Relaxed structures: InAs/GaAs0.25Sb0.75 on InP(001)

Each layer is strained to the substrate's lattice, and an alloy is one quasirandom cell.

A superlattice of the two layers (As30Ga24In24Sb18), relaxed in r2SCAN:
96
Lattice="8.3226 0 0 0 8.3226 0 0 0 37.2059" pbc="T T T"
In 0.002 0.06 0.745
In 0.033 4.094 0.701
In 4.131 4.176 0.807
In 4.165 8.307 0.854
As 6.272 4.154 2.305
As 2.052 0.005 2.37
As 6.276 0.008 2.368
As 2.051 4.151 2.366
In 6.245 2.098 3.931
In 2.055 6.239 3.936
In 6.271 6.224 3.914
In 2.079 2.078 3.952
As 4.167 2.082 5.511
As 8.317 2.082 5.521
As 4.168 6.236 5.478
As 8.318 6.235 5.53
In 8.32 0 7.096
In 0 4.155 7.102
In 4.162 4.168 7.08
In 4.164 8.311 7.075
As 2.087 4.159 8.666
As 6.237 4.159 8.665
As 2.086 8.319 8.665
As 6.237 8.319 8.665
In 2.082 2.08 10.246
In 6.24 2.078 10.24
In 2.081 6.236 10.246
In 6.241 6.238 10.24
As 4.165 2.085 11.821
As 8.318 2.084 11.824
As 4.165 6.233 11.818
As 8.318 6.233 11.818
In 4.177 4.16 13.406
In 8.306 4.163 13.412
In 4.162 8.32 13.382
In 8.321 8.316 13.389
As 2.084 4.168 14.962
As 6.237 4.167 15.02
As 2.084 8.313 14.954
As 6.237 8.313 14.962
In 2.08 2.078 16.514
In 2.097 6.242 16.541
In 6.239 2.05 16.56
In 6.225 6.271 16.585
As 0.02 2.058 18.125
As 4.137 2.056 18.133
As 0.021 6.267 18.125
As 4.138 6.263 18.185
Ga 0.005 4.167 19.426
Ga 4.154 4.135 19.475
Ga 0.082 8.32 19.521
Ga 4.069 0.024 19.564
As 2.054 0.023 21.016
Sb 6.258 0.013 21.029
Sb 6.264 4.146 21.016
Sb 2.057 4.157 21.019
Ga 1.993 1.998 22.522
Ga 2.074 6.348 22.463
Ga 6.349 2.08 22.611
Ga 6.242 6.239 22.559
As 0.027 2.062 24.04
Sb 4.151 2.068 24.034
Sb 0.02 6.256 24.085
Sb 4.136 6.261 24.085
Ga 0.018 4.041 25.527
Ga 4.163 0.033 25.636
Ga 0.001 0.117 25.55
Ga 4.145 4.135 25.612
Sb 2.062 0.06 27.158
Sb 6.262 0.059 27.158
Sb 2.062 4.099 27.159
Sb 6.261 4.109 27.152
Ga 2.064 6.241 28.622
Ga 6.257 6.256 28.647
Ga 2.08 2.079 28.823
Ga 6.24 2.07 28.832
As 0.012 2.065 30.204
As 4.146 2.063 30.206
Sb 0.015 6.26 30.204
Sb 4.145 6.258 30.2
Ga 4.16 4.046 31.643
Ga 0.001 4.061 31.622
Ga 0.078 0.103 31.702
Ga 4.072 0.116 31.723
As 2.06 0.082 33.18
Sb 6.252 0.064 33.205
Sb 2.067 4.12 33.193
Sb 6.256 4.098 33.202
Ga 2.081 6.362 34.574
Ga 6.235 6.244 34.679
Ga 1.996 2.002 34.754
Ga 6.346 2.078 34.86
Sb 0.026 6.263 36.182
Sb 4.13 6.267 36.199
As 0.036 2.056 36.254
Sb 4.144 2.058 36.264
